Relaxed structures: amorphous SiO2/HfO2 with an oxide layer of 75% Rb and 25% La

Each slab has the added oxide between SiO2 below and HfO2 above. Learned potentials melted, quenched and relaxed it. DFT then relaxed only its middle, for up to 12 steps.

A slab (Hf24La2O102Rb6Si24), relaxed in r2SCAN:
158
Lattice="10.5 0 0 0 10.5 0 0 0 30" pbc="T T F"
O 6.141 0.869 5.465
O 5.346 5.989 5.644
O 4.824 8.987 5.586
O 6.362 3.542 5.692
O 8.602 1.873 5.752
O 3.577 0.885 6.086
Si 7.016 2.098 6.092
Si 4.957 0.007 6.194
O 0.947 1.643 6.226
O 10.083 3.88 6.215
O 1.465 5.712 6.32
O 9.335 6.486 6.276
Si 5.143 7.518 6.254
Si 9.977 2.309 6.561
Si 5.979 4.816 6.622
O 6.708 7.78 6.734
Si 10.425 5.354 6.772
Si 2.174 0.802 6.906
O 1.809 9.721 6.878
O 3.753 7.246 7.117
Si 7.979 6.825 7.152
O 7.331 5.355 7.341
Si 2.366 6.455 7.471
O 6.782 2.084 7.705
O 5.356 10.391 7.791
O 5.014 4.557 7.902
O 1.222 7.476 8.016
O 9.706 1.882 8.108
Si 1.21 9.049 8.226
O 10.347 5.186 8.387
O 2.41 1.189 8.503
O 8.545 7.534 8.472
O 10.334 9.829 8.501
Si 6.513 0.741 8.562
O 2.702 5.34 8.598
O 7.905 10.429 8.581
Si 9.359 0.531 8.942
Si 4.13 4.897 9.219
O 1.996 9.532 9.656
O 6 1.294 9.949
Si 10.06 4.861 9.935
Si 2.277 0.65 9.999
O 4.29 3.481 10.129
Si 8.302 7.419 10.087
O 4.501 6.132 10.161
O 9.407 3.411 10.358
O 6.751 7.271 10.411
O 9.279 0.749 10.53
O 1.164 1.663 10.623
O 9.235 6.12 10.56
O 3.616 0.967 10.816
Si 4.827 2.052 10.769
O 0.941 4.458 10.787
O 8.867 8.684 10.899
Si 0.306 2.921 11.176
Si 5.457 6.826 11.347
Rb 1.853 7.173 11.362
Si 8.973 10.119 11.671
O 4.555 8.155 11.76
O 5.564 2.071 12.226
O 7.587 0.065 12.382
O 5.84 5.848 12.496
O 10.325 9.983 12.52
O 0.002 2.73 12.715
O 2.516 9.606 12.769
Rb 7.692 3.951 12.981
Si 6.296 0.828 13.124
Si 4.051 8.968 13.136
O 5.111 10.231 13.325
Si 1.088 9.89 13.583
O 1.138 0.852 14.285
Si 0.631 2.442 14.283
O 6.809 1.544 14.44
O 3.97 8.039 14.39
O 1.855 3.414 14.522
O 0.76 8.674 14.562
Rb 4.192 5.264 14.66
Rb 0.137 5.601 14.851
O 9.8 2.691 15.164
Rb 3.865 1.538 15.574
Rb 5.961 8.385 16.232
La 8.062 1.891 16.521
O 6.054 5.378 16.65
La 0.597 8.918 16.856
O 9.923 6.703 17.134
O 6.243 0.553 17.227
O 9.61 0.238 17.314
O 2.312 10.443 17.27
O 8.176 4.149 18.345
Hf 6.001 5.556 18.488
O 4.112 4.609 18.729
Hf 9.485 5.651 18.699
O 1.436 7.561 18.737
O 4.333 1.997 18.788
O 4.508 7.115 18.802
O 0.875 2.085 18.875
O 0.968 4.891 18.882
O 7.707 6.785 18.887
Hf 2.605 0.829 18.956
Hf 5.913 0.658 19.124
O 7.928 1.538 19.066
Hf 9.859 0.676 19.25
Hf 2.679 5.907 19.288
O 4.082 10.068 19.653
O 9.396 9.304 19.851
O 6.468 9.353 19.876
O 1.175 10.194 19.884
O 6.21 4.284 20.185
Hf 7.923 3.184 20.318
Hf 4.353 3.3 20.384
Hf 0.894 3.409 20.435
Hf 7.89 8.04 20.41
Hf 0.782 8.345 20.417
Hf 4.624 8.313 20.393
O 9.569 4.354 20.524
O 2.654 4.561 20.798
O 9.732 7.002 20.781
O 6.07 1.861 20.877
O 9.704 1.865 20.93
O 2.663 1.99 20.867
O 2.718 7.34 20.881
O 6.14 7.078 20.989
O 0.918 3.066 22.548
O 4.412 3.069 22.546
O 7.92 3.066 22.545
O 0.917 8.315 22.543
O 4.412 8.318 22.543
O 7.92 8.316 22.54
O 0.921 0.539 22.738
O 4.42 0.543 22.737
O 7.921 0.541 22.739
O 0.923 5.788 22.739
O 4.42 5.792 22.738
O 7.922 5.79 22.732
Hf 2.67 1.66 23.03
Hf 6.171 1.658 23.029
Hf 9.672 1.657 23.03
Hf 2.67 6.909 23.029
Hf 6.172 6.908 23.024
Hf 9.673 6.907 23.026
Hf 0.921 4.322 24.132
Hf 4.42 4.325 24.129
Hf 7.922 4.324 24.125
Hf 0.92 9.571 24.128
Hf 4.419 9.574 24.127
Hf 7.921 9.57 24.126
O 2.669 3.033 24.502
O 6.169 3.033 24.497
O 9.671 3.03 24.501
O 2.668 8.282 24.498
O 6.17 8.282 24.492
O 9.67 8.279 24.495
O 2.671 0.224 24.557
O 6.17 0.222 24.555
O 9.671 0.22 24.557
O 2.673 5.475 24.559
O 6.173 5.473 24.553
O 9.67 5.473 24.555

A slab (Hf24La2O102Rb6Si24), relaxed in r2SCAN:
158
Lattice="10.5 0 0 0 10.5 0 0 0 29" pbc="T T F"
O 1.266 4.502 5.054
O 9.204 5.132 5.231
O 0.423 7.21 5.162
O 2.024 1.841 5.379
O 6.231 4.824 5.419
O 1.295 9.807 5.447
O 7.524 7.031 5.488
Si 0.225 5.643 5.619
O 9.134 9.117 5.602
O 6.347 9.361 5.569
O 3.734 3.728 5.763
Si 7.704 5.474 5.825
Si 2.143 3.384 5.883
Si 0.193 8.676 5.887
Si 7.675 8.526 6.049
O 3.873 10.435 5.971
Si 2.305 0.413 6.113
Si 4.957 4.532 6.447
Si 5.14 9.681 6.644
O 4.251 5.845 7.086
O 0.579 5.734 7.212
O 1.551 3.405 7.425
O 7.866 5.01 7.374
O 4.654 8.32 7.383
O 0.396 8.59 7.479
O 2.048 0.667 7.696
O 5.615 3.677 7.664
O 7.579 8.41 7.675
O 5.914 10.472 7.846
O 7.849 2.363 8.113
Si 7.139 3.821 8.193
Si 4.088 7.032 8.173
Si 1.022 4.642 8.337
O 10.219 1.26 8.449
O 2.556 7.418 8.523
Si 7.001 9.549 8.669
Si 1.189 8.236 8.827
Si 1.138 0.808 9.013
O 8.246 10.44 9.129
Si 8.77 1.489 9.184
O 10.133 4.566 9.153
O 2.204 4.571 9.497
O 4.852 6.59 9.495
O 1.204 9.712 9.611
O 7.034 4.458 9.675
O 0.386 7.081 9.866
O 1.552 2.023 10.109
O 6.316 9.102 10.082
Si 10.266 5.609 10.394
O 8.933 2.042 10.639
Si 1.797 3.545 10.733
Si 7.402 5.066 11.107
O 8.849 5.833 11.09
Si 4.84 6.348 11.085
O 6.426 1.056 11.184
O 0.658 4.621 11.411
O 4.293 4.872 11.467
Si 6.082 9.963 11.49
O 6.394 6.268 11.561
Rb 9.515 8.914 11.711
O 3.871 7.393 11.796
O 4.498 9.918 11.899
O 2.602 3.204 12.113
O 7.303 3.775 12.077
Si 6.656 2.273 12.233
O 5.1 2.618 12.662
Si 4.034 3.823 12.667
O 6.979 9.367 12.672
Rb 10.193 2.268 12.817
Si 3.672 8.755 12.753
O 2.153 9.102 13.024
O 7.481 1.663 13.502
Rb 1.728 6.37 13.58
O 8.367 6.749 13.858
O 3.907 4.459 14.149
O 4.511 8.412 14.105
La 6.708 8.041 14.62
Rb 4.274 0.678 14.717
O 8.705 3.577 14.866
Si 7.611 2.403 14.973
O 6.12 2.921 15.274
Hf 8.648 5.579 15.372
O 0.092 5.721 15.558
O 6.473 5.692 15.777
Hf 4.911 4.22 15.963
Rb 0.322 9.801 16.043
O 7.975 1.321 16.074
Rb 0.904 3.023 16.213
O 3.707 2.743 16.614
O 8.336 7.355 16.611
O 8.739 5.108 17.723
La 0.33 6.592 17.667
O 2.271 8.049 17.685
O 5.529 0.039 17.831
O 2.308 0.344 17.843
O 5.155 5.204 17.845
O 5.424 7.776 17.833
O 8.858 10.239 17.847
O 2.318 5.303 17.865
Hf 7.09 6.524 17.978
Hf 7.399 1.108 18.055
Hf 3.973 1.423 18.217
O 5.836 2.562 18.344
Hf 3.7 6.839 18.377
O 0.425 3.223 18.798
O 8.316 2.434 19.135
O 0.23 8.283 19.203
O 7.462 8.021 19.33
Hf 1.993 9.508 19.348
Hf 9.176 4.093 19.429
Hf 5.579 9.235 19.443
O 3.561 2.934 19.514
Hf 5.363 4.069 19.534
Hf 1.954 4.186 19.511
Hf 9.141 9.391 19.553
O 7.151 5.211 19.793
O 3.753 8.226 19.792
O 7.196 0.078 19.938
O 3.897 0.21 19.943
O 0.316 0.127 20.023
O 0.3 5.47 19.965
O 3.804 5.483 20.003
O 5.534 4.243 21.613
O 9.03 4.247 21.61
O 2.03 4.252 21.61
O 2.026 9.498 21.61
O 5.532 9.494 21.615
O 9.022 9.497 21.613
O 2.031 1.522 21.812
O 5.531 1.519 21.819
O 9.029 1.522 21.814
O 2.029 6.774 21.796
O 5.528 6.768 21.803
O 9.026 6.772 21.8
Hf 0.278 0.408 22.099
Hf 3.779 0.408 22.106
Hf 7.28 0.405 22.107
Hf 0.277 5.657 22.088
Hf 3.776 5.655 22.094
Hf 7.278 5.653 22.094
Hf 2.031 2.994 23.196
Hf 5.532 2.99 23.2
Hf 9.032 2.993 23.198
Hf 2.027 8.238 23.189
Hf 5.529 8.235 23.194
Hf 9.027 8.236 23.192
O 0.282 1.842 23.627
O 3.78 1.842 23.632
O 7.282 1.84 23.635
O 0.28 4.282 23.561
O 3.778 4.281 23.566
O 7.283 4.28 23.568
O 0.279 7.087 23.616
O 3.775 7.086 23.62
O 7.277 7.084 23.62
O 0.274 9.527 23.564
O 3.773 9.526 23.568
O 7.276 9.524 23.573

A slab (Hf24La2O102Rb6Si24), relaxed in r2SCAN:
158
Lattice="10.5 0 0 0 10.5 0 0 0 30" pbc="T T F"
O 7.487 4.775 5.482
O 4.785 4.361 5.592
O 6.222 2.207 5.755
O 9.976 4.324 5.916
O 9.567 6.902 5.948
O 2.153 3.563 5.952
Si 6.265 3.812 6.041
O 0.274 1.742 6.241
Si 8.825 5.439 6.245
O 1.538 8.068 6.168
O 9.984 9.557 6.337
O 6.051 10.086 6.314
O 8.296 1.01 6.408
Si 0.625 3.317 6.486
Si 3.409 4.463 6.474
O 2.889 5.972 6.496
O 4.306 8.141 6.571
Si 6.728 1.001 6.738
Si 10.488 8.053 6.685
Si 9.77 0.587 6.829
Si 2.859 7.511 6.936
Si 5.507 8.925 7.318
O 6.395 3.799 7.661
O 8.242 5.737 7.732
O 6.797 7.999 7.756
O 0.604 3.731 8.04
O 3.838 4.085 8.009
O 0.049 7.833 8.337
O 9.853 0.628 8.436
O 6.477 1.127 8.366
Si 7.15 6.618 8.549
O 2.609 7.785 8.52
O 4.895 9.647 8.636
Si 5.287 4.387 8.671
O 5.663 5.964 8.737
Si 1.289 8.237 9.356
Si 5.67 0.268 9.5
Si 0.762 3.575 9.628
O 1.293 9.853 9.608
Si 0.299 0.618 9.732
O 1.145 2.002 9.882
O 7.844 6.873 9.944
O 1.984 4.58 9.999
O 5.711 3.69 10.088
O 4.707 1.236 10.402
O 6.609 9.855 10.461
O 10.035 4.01 10.616
O 1.276 7.564 10.828
O 9.83 0.51 11.003
O 7.873 2.328 11.352
Si 6.698 3.467 11.397
Si 2.462 4.722 11.529
Si 7.891 6.458 11.481
Si 4.299 2.073 11.753
O 3.321 3.365 11.783
O 7.07 5.034 11.766
O 3.189 6.133 11.87
O 9.417 6.24 11.92
Si 6.778 9.349 11.994
Si 8.806 1.141 12.093
O 3.192 8.83 12.079
Si 10.041 4.701 12.161
Si 2.214 7.505 12.197
O 7.158 7.757 12.181
O 5.646 2.736 12.447
O 1.165 4.674 12.498
O 7.924 10.324 12.561
O 3.532 0.976 12.684
O 5.46 9.744 12.827
Si 3.878 9.882 13.107
O 9.583 1.478 13.428
O 9.268 4.12 13.371
O 1.573 7.418 13.629
Rb 5.271 6.101 13.861
La 1.148 0.902 14.272
O 3.303 9.85 14.589
O 6.369 8.32 14.946
Rb 9.403 7.668 14.96
Rb 7.211 0.37 15.118
Rb 1.75 4.819 15.383
Rb 8.508 3.812 15.801
O 0.518 10.032 15.869
O 1.361 2.05 16.143
La 2.486 8.416 16.509
O 4.299 6.541 16.654
Hf 6.035 7.84 16.714
O 7.306 6.224 16.793
O 0.793 6.829 16.971
Rb 4.005 1.35 17.106
O 8.972 1.534 17.152
Hf 0.429 0.82 17.485
O 4.596 9.148 17.627
O 7.091 9.39 17.652
O 1.95 10.091 18.193
O 9.343 4.633 18.362
O 2.289 4.787 18.375
Hf 7.926 0.533 18.511
O 5.81 4.296 18.49
O 9.655 9.97 18.491
Hf 4.105 5.878 18.624
Hf 7.449 5.769 18.715
Hf 0.404 6.07 18.707
O 5.925 0.94 18.953
O 2.995 7.448 18.955
O 5.892 7.135 19.056
O 8.944 7.057 19.096
O 0.626 2.338 19.243
Hf 5.619 9.342 19.368
O 3.913 2.367 19.706
O 7.899 2.138 19.832
Hf 5.849 2.91 19.949
Hf 9.456 3.392 19.949
Hf 2.324 3.473 19.945
Hf 2.217 9.045 19.932
O 0.698 7.584 19.976
Hf 9.486 8.743 20.035
O 7.605 9.742 20.293
O 7.617 4.618 20.441
O 0.556 4.717 20.449
O 3.955 4.865 20.437
O 4.014 9.869 20.425
O 0.555 10.035 20.56
O 2.317 3.508 22.081
O 5.82 3.505 22.079
O 9.315 3.506 22.078
O 2.322 8.758 22.085
O 5.815 8.756 22.079
O 9.317 8.755 22.082
O 2.317 0.785 22.277
O 5.815 0.784 22.278
O 9.317 0.782 22.276
O 2.318 6.036 22.276
O 5.818 6.033 22.273
O 9.318 6.035 22.276
Hf 0.567 4.923 22.563
Hf 4.067 4.921 22.562
Hf 7.567 4.921 22.562
Hf 0.567 10.172 22.566
Hf 4.066 10.17 22.567
Hf 7.565 10.171 22.564
Hf 2.317 2.258 23.666
Hf 5.817 2.258 23.666
Hf 9.316 2.259 23.663
Hf 2.319 7.507 23.668
Hf 5.818 7.508 23.664
Hf 9.318 7.508 23.667
O 0.564 3.555 24.037
O 4.068 3.553 24.038
O 7.567 3.555 24.04
O 0.566 8.803 24.041
O 4.07 8.803 24.044
O 7.564 8.804 24.038
O 0.566 1.113 24.09
O 4.065 1.111 24.093
O 7.567 1.113 24.088
O 0.568 6.362 24.09
O 4.069 6.36 24.088
O 7.568 6.362 24.088

A slab (Hf24La2O102Rb6Si24), relaxed in r2SCAN:
158
Lattice="10.5 0 0 0 10.5 0 0 0 30" pbc="T T F"
O 8.751 1.072 5.447
O 0.899 1.515 5.564
O 9.747 3.645 5.654
O 7.981 8.925 5.724
O 6.188 0.344 5.924
O 9.071 6.394 5.931
O 3.649 1.097 5.979
Si 9.928 2.061 6.034
Si 7.746 10.481 6.164
O 7.373 4.471 6.303
Si 8.949 4.845 6.436
Si 2.13 1.106 6.562
Si 8.864 7.868 6.606
O 10.311 8.581 6.685
Si 5.07 1.144 6.777
O 5.533 2.681 6.943
O 1.906 10.106 7.139
Si 6.373 3.944 7.454
O 9.815 1.931 7.663
O 2.064 2.247 7.695
O 8.029 0.079 7.77
O 5.334 5.141 7.795
Si 0.784 9.171 7.822
O 9.45 4.824 7.993
O 8.181 7.773 8.091
O 4.922 0.519 8.277
O 1.421 7.861 8.507
Si 9.256 0.728 8.602
O 7.304 3.575 8.747
O 10.433 10.126 8.834
O 3.167 4.187 8.944
Si 4.35 5.271 9.063
O 3.718 6.763 9.143
Si 2.384 2.801 9.159
Si 8.479 4.585 9.276
Si 7.856 7.472 9.628
O 7.667 5.886 9.742
Si 2.111 7.126 9.732
Si 4.647 0.745 9.847
O 3.273 1.643 9.938
O 1.298 5.748 10.028
O 6.421 8.121 10.037
O 8.918 1.164 10.105
O 1.212 3.13 10.205
O 5.22 4.931 10.385
O 9.47 4.284 10.516
O 9.19 7.877 10.45
O 5.827 1.483 10.629
O 4.435 9.788 10.576
Si 0.563 4.5 10.782
O 1.474 8.181 10.894
Si 5.296 8.528 11.149
Si 10.395 8.367 11.421
O 4.126 7.442 11.633
Si 9.256 0.918 11.716
Si 5.673 4.819 11.928
O 9.961 9.868 11.875
Si 6.245 1.763 12.212
O 6.468 3.446 12.206
O 7.748 1.083 12.399
O 10.263 1.877 12.433
O 0.756 4.833 12.355
Rb 2.357 0.942 12.535
O 6.6 6.057 12.49
O 6.151 8.716 12.506
O 4.242 4.998 12.74
O 10.412 7.375 12.714
Si 3.847 6.564 13.001
O 5.17 1.38 13.285
Si 0.771 6.138 13.37
O 2.33 6.665 13.495
Si 6.437 7.41 13.485
Rb 8.855 3.802 13.686
O 4.887 7.11 14.142
O 7.566 7.666 14.506
O 0.162 5.757 14.764
Rb 9.935 9.108 14.935
Rb 3.884 2.578 16.018
Rb 6.825 10.034 16.081
Rb 7.53 6.125 16.738
La 4.106 6.488 16.905
La 0.527 6.316 17.142
O 2.186 7.835 17.214
O 5.556 8.107 17.278
O 9.372 8.059 17.279
O 5.347 4.37 17.406
O 2.376 4.556 17.465
O 0.487 9.863 18.942
O 3.899 9.906 18.939
O 7.381 9.871 18.878
O 7.476 2.143 18.971
O 0.351 2.193 19.011
O 3.869 2.414 18.972
O 0.133 4.723 18.963
Hf 2.004 3.451 19.112
Hf 5.822 3.452 19.099
O 7.595 4.648 19.062
O 3.916 7.252 19.115
O 0.472 7.351 19.239
O 7.408 7.362 19.177
Hf 5.682 8.661 19.245
Hf 9.157 8.651 19.185
Hf 2.18 8.711 19.259
Hf 9.138 3.417 19.57
O 5.475 4.917 20.428
Hf 0.449 0.734 20.526
Hf 7.381 0.731 20.516
Hf 3.913 0.867 20.497
O 2.26 4.924 20.46
Hf 7.411 6.035 20.614
Hf 0.364 6.01 20.674
Hf 3.889 6.134 20.727
O 5.642 10.174 20.735
O 9.161 10.173 20.687
O 2.2 10.175 20.776
O 2.137 2.202 20.97
O 5.677 2.195 20.952
O 9.162 4.843 21.025
O 9.169 7.38 21.011
O 9.149 2.141 21.08
O 5.648 7.411 21.06
O 2.191 7.451 21.068
O 0.408 1.033 22.709
O 3.909 1.028 22.707
O 7.413 1.027 22.708
O 0.415 6.284 22.714
O 3.907 6.276 22.712
O 7.409 6.278 22.709
O 0.411 3.561 22.9
O 3.91 3.554 22.904
O 7.412 3.554 22.903
O 0.412 8.809 22.903
O 3.91 8.803 22.906
O 7.412 8.804 22.904
Hf 2.158 2.443 23.19
Hf 5.66 2.441 23.191
Hf 9.162 2.441 23.193
Hf 2.16 7.691 23.198
Hf 5.66 7.69 23.195
Hf 9.163 7.692 23.194
Hf 0.412 5.027 24.295
Hf 3.91 5.026 24.295
Hf 7.411 5.025 24.293
Hf 0.412 10.279 24.293
Hf 3.912 10.277 24.292
Hf 7.413 10.276 24.293
O 2.159 1.071 24.662
O 5.66 1.069 24.664
O 9.159 1.07 24.668
O 2.159 3.877 24.719
O 5.661 3.877 24.718
O 9.163 3.878 24.721
O 2.161 6.32 24.674
O 5.659 6.318 24.667
O 9.158 6.319 24.665
O 2.161 9.131 24.722
O 5.662 9.128 24.718
O 9.162 9.128 24.721

A slab (Hf24La2O102Rb6Si24), relaxed in r2SCAN:
158
Lattice="10.5 0 0 0 10.5 0 0 0 30" pbc="T T F"
O 8.5 3.417 5.16
O 6.526 1.433 5.678
Si 7.221 2.867 6.08
O 3.839 0.305 6.248
O 5.876 3.805 6.293
Si 9.366 3.855 6.55
Si 5.399 0.698 6.645
O 9.153 5.465 6.702
O 0.466 3.497 6.77
O 6.089 9.77 6.912
O 1.533 9.385 7.099
Si 2.679 0.043 7.396
O 8.234 2.994 7.432
O 3.312 3.668 7.393
O 7.688 7.738 7.49
O 1.906 1.447 7.628
Si 4.943 3.433 7.603
Si 1.785 3.06 7.695
O 5.182 1.82 7.835
Si 8.811 6.591 7.823
O 10.291 7.312 8.015
Si 6.584 8.789 8.08
Si 1.046 8.331 8.278
O 2.461 7.602 8.722
O 5.242 8.067 8.703
O 3.459 9.999 8.742
O 5.672 4.279 8.783
O 8.081 5.749 9.02
O 7.314 9.8 9.129
O 1.367 3.552 9.191
Si 3.756 8.474 9.274
O 0.505 9.265 9.492
Si 6.71 5.101 9.74
Rb 9.417 2.432 10.008
O 5.714 6.137 10.511
Si 2.291 3.763 10.59
O 3.247 5.087 10.576
O 3.373 2.551 10.689
Si 7.614 9.554 10.71
O 3.793 8.464 10.845
O 7.234 4.069 10.9
O 8.914 8.582 10.883
Si 10.473 9.142 11.057
O 4.608 0.294 11.211
O 6.358 8.802 11.38
O 7.891 0.436 11.46
Si 4.464 5.67 11.494
O 10.385 0.152 11.631
O 1.144 3.854 11.715
Si 4.852 9.315 11.74
Si 4.183 1.709 11.856
O 0.7 8.216 12.131
O 5.702 2.241 12.188
Si 6.442 3.651 12.306
O 5.186 4.64 12.504
O 3.871 6.726 12.5
Si 9.105 0.556 12.629
O 9.206 2.16 12.765
O 3.187 1.541 13.067
O 1.245 6.016 13.185
Si 1.018 4.44 13.281
O 4.657 9.048 13.3
Rb 7.923 7.402 13.484
O 7.429 3.843 13.559
Si 0.974 7.541 13.648
O 10.003 4.295 13.837
Si 3.942 7.651 13.822
O 8.884 10.223 13.926
Si 8.879 3.139 14.043
O 2.159 3.731 14.131
O 2.418 8.094 14.196
Si 2.694 2.173 14.548
O 10.311 7.756 14.713
O 1.378 1.395 15.016
O 4.736 6.998 15.006
O 8.743 2.432 15.428
O 3.949 2.331 15.466
Rb 6.215 0.825 15.901
Rb 5.417 4.34 15.961
La 10.142 0.509 16.212
O 1.401 6.536 16.724
Rb 6.848 7.522 16.684
Hf 10.288 7.528 16.93
La 3.274 7.802 16.914
O 1.259 9.266 17.108
O 8.882 9.309 17.081
O 4.9 9.468 17.24
Rb 1.626 3.982 17.336
O 9.148 5.944 17.458
O 3.932 6.169 18.595
O 9.883 3.232 18.678
O 6.923 0.505 18.779
O 3.74 3.34 18.813
O 6.783 3.345 18.826
O 6.717 5.856 18.841
O 10.306 0.474 18.938
Hf 8.456 4.633 18.924
O 10.27 8.182 18.936
O 6.868 8.51 19.039
O 3.252 8.68 19.124
Hf 1.431 9.675 19.11
Hf 5.215 9.755 19.151
Hf 8.54 9.782 19.232
O 2.442 0.804 19.352
Hf 5.13 4.654 19.377
Hf 10.138 2.156 20.33
O 4.987 0.885 20.362
Hf 6.806 1.93 20.36
Hf 3.332 2.209 20.376
O 8.753 5.99 20.395
O 1.624 6.105 20.359
Hf 3.389 7.095 20.423
Hf 6.863 7.14 20.497
Hf 10.458 7.08 20.604
O 8.532 0.814 20.656
O 1.468 2.978 20.884
O 8.51 3.36 20.863
O 5.082 5.986 20.897
O 5.124 8.513 20.88
O 8.568 8.534 20.927
O 1.392 8.693 20.938
O 5.153 3.335 20.971
O 3.299 2.138 22.58
O 6.796 2.142 22.583
O 10.302 2.145 22.579
O 3.301 7.389 22.572
O 6.8 7.393 22.576
O 10.3 7.395 22.58
O 3.3 4.663 22.768
O 6.802 4.668 22.77
O 10.299 4.672 22.777
O 3.302 9.916 22.774
O 6.802 9.921 22.769
O 10.302 9.921 22.766
Hf 5.05 3.549 23.061
Hf 1.547 3.553 23.062
Hf 8.551 3.555 23.064
Hf 1.551 8.803 23.058
Hf 5.052 8.803 23.058
Hf 8.552 8.804 23.058
Hf 3.301 0.887 24.165
Hf 6.802 0.886 24.164
Hf 10.302 0.888 24.16
Hf 3.302 6.137 24.155
Hf 6.801 6.139 24.159
Hf 10.301 6.142 24.165
O 1.547 2.18 24.537
O 5.046 2.182 24.541
O 8.553 2.18 24.534
O 1.553 7.432 24.531
O 5.05 7.431 24.53
O 8.55 7.434 24.532
O 1.553 4.991 24.588
O 5.051 4.99 24.582
O 8.549 4.992 24.593
O 1.55 10.238 24.587
O 5.054 10.24 24.586
O 8.552 10.239 24.586

A slab (Hf24La2O102Rb6Si24), relaxed in r2SCAN:
158
Lattice="10.5 0 0 0 10.5 0 0 0 29" pbc="T T F"
O 1.021 2.878 5.042
O 8.848 3.365 5.021
O 9.662 0.844 5.172
O 3.728 3.622 5.207
O 1.872 5.429 5.229
O 8.934 8.699 5.169
O 8.555 5.945 5.251
O 5.6 1.878 5.51
O 6.349 4.383 5.503
Si 10.038 2.383 5.561
Si 2.183 3.877 5.637
Si 7.954 4.515 5.768
O 3.03 7.819 5.856
Si 8.817 10.15 5.904
Si 5.149 3.364 5.955
Si 9.135 7.288 5.971
O 4.617 9.996 6.024
O 7.244 10.468 6.021
O 0.26 7.228 6.148
Si 1.817 6.752 6.184
Si 5.798 0.552 6.4
Si 4.233 8.568 6.691
O 5.679 7.827 6.886
O 10.024 2.492 7.189
O 2.139 3.711 7.258
O 8.223 7.359 7.329
O 8.171 4.303 7.383
O 9.385 9.998 7.405
O 4.959 3.397 7.583
O 2.187 6.271 7.695
O 5.723 0.973 7.982
Si 9.48 3.697 8.131
Si 6.803 7.678 8.055
O 0.044 4.913 8.234
O 3.749 8.803 8.205
O 1.15 9.013 8.202
Si 1.66 4.864 8.29
Si 10.202 9.527 8.686
Si 5.402 2.358 8.771
O 7.034 9.01 9.011
O 6.203 6.572 9.055
Si 2.497 9.29 9.062
O 2.576 0.404 9.18
O 9.351 3.13 9.641
O 9.447 8.387 9.623
O 10.331 0.301 9.669
O 6.628 2.912 9.679
O 2.168 4.749 9.793
O 4.298 2.116 9.907
Si 8.012 8.827 10.312
Si 3.03 1.295 10.439
O 2.436 8.634 10.535
Si 6.356 6.443 10.658
O 1.944 2.404 10.847
O 7.328 5.186 10.849
Si 6.825 3.668 11.111
Si 9.597 3.051 11.245
Si 1.871 3.971 11.177
O 7.23 7.721 11.219
Si 9.991 0.167 11.253
O 8.458 10.034 11.308
O 4.977 6.186 11.452
O 0.282 4.139 11.638
O 3.166 0.311 11.718
O 10.043 1.636 11.862
O 8.125 3.153 11.933
O 5.474 3.679 11.987
Si 2.243 9.461 11.976
O 0.612 9.783 11.975
O 2.94 4.547 12.223
Si 4.533 4.948 12.53
Rb 0.26 6.914 12.721
O 2.592 8.609 13.238
Rb 5.312 8.08 13.787
O 4.792 5.343 14.009
O 0.113 8.269 14.912
Hf 1.917 9.165 15.444
O 1.962 0.546 15.452
Rb 6.843 4.091 15.55
O 3.845 8.704 15.848
La 9.248 7.907 16.744
Rb 10.301 1.2 16.983
O 6.209 1.907 17.032
Rb 3.261 2.503 16.988
Rb 3.941 6.145 17.045
O 7.71 6.16 17.035
La 5.249 10.145 17.092
O 1.221 8.856 17.319
O 7.525 9.379 17.265
O 5.895 4.301 18.655
O 3.591 0.311 18.781
Hf 6.934 2.293 18.823
O 8.395 3.898 18.822
O 3.629 7.89 18.949
Hf 7.201 5.913 18.958
O 6.223 7.716 18.997
O 6.108 0.361 19.116
O 8.545 0.811 19.052
O 3.106 4.146 19.062
O 8.829 7.594 19.05
Hf 2.14 9.284 19.116
Hf 7.456 9.337 19.409
O 0.773 0.23 19.475
O 0.323 5.423 20.327
O 1.085 8.092 20.263
O 5.649 2.389 20.422
O 0.342 2.719 20.359
Hf 4.709 4.193 20.422
Hf 4.612 0.521 20.569
Hf 9.833 0.806 20.585
Hf 9.29 4.024 20.576
Hf 1.869 4.087 20.568
O 5.721 5.899 20.631
Hf 4.726 7.699 20.567
Hf 9.954 7.326 20.674
O 5.905 9.338 20.921
O 8.342 5.816 20.977
O 8.835 9.37 20.987
O 8.374 2.324 21.139
O 3.158 2.527 21.144
O 3.302 9.439 21.08
O 3.148 5.625 21.163
O 4.451 0.603 22.748
O 9.698 0.6 22.728
O 4.449 4.102 22.747
O 9.699 4.095 22.732
O 4.452 7.597 22.746
O 9.699 7.601 22.73
O 1.923 0.599 22.935
O 7.17 0.596 22.932
O 1.924 4.096 22.938
O 7.169 4.098 22.925
O 1.925 7.601 22.937
O 7.17 7.596 22.922
Hf 3.041 2.347 23.233
Hf 8.287 2.348 23.21
Hf 3.042 5.849 23.23
Hf 8.289 5.847 23.21
Hf 8.287 9.347 23.209
Hf 3.039 9.35 23.229
Hf 0.446 0.597 24.318
Hf 5.706 0.595 24.329
Hf 0.451 4.094 24.32
Hf 5.706 4.097 24.326
Hf 0.45 7.598 24.317
Hf 5.708 7.594 24.325
O 6.854 2.348 24.743
O 9.656 2.346 24.685
O 4.412 2.351 24.706
O 1.597 5.847 24.747
O 4.41 5.848 24.706
O 6.855 5.847 24.741
O 9.657 5.848 24.684
O 6.854 9.341 24.743
O 4.41 9.35 24.701
O 9.654 9.353 24.683
O 1.598 2.345 24.754
O 1.596 9.347 24.75
